Relaxed structures from a DFT study of ZnF2 (P42/mnm)

They can include metastable forms and reference structures, such as a clean host or a free molecule. Learned potentials proposed many of the starting structures, and made any amorphous part.

A crystal (ZnF2), relaxed in rev-vdW-DF2:
{"group": "P4_2/mnm", "cell": {"a": 4.747, "c": 3.165}, "sites": [["F", "4f", 0.1965, 0.1965, 0], ["Zn", "2b", 0, 0, 0.5]]}

A crystal (ZnF2), relaxed in rev-vdW-DF2:
{"group": "Pbcn", "cell": {"a": 4.701, "b": 5.732, "c": 5.2}, "sites": [["F", "8d", 0.2321, 0.1118, 0.58], ["Zn", "4c", 0, 0.162, 0.25]]}
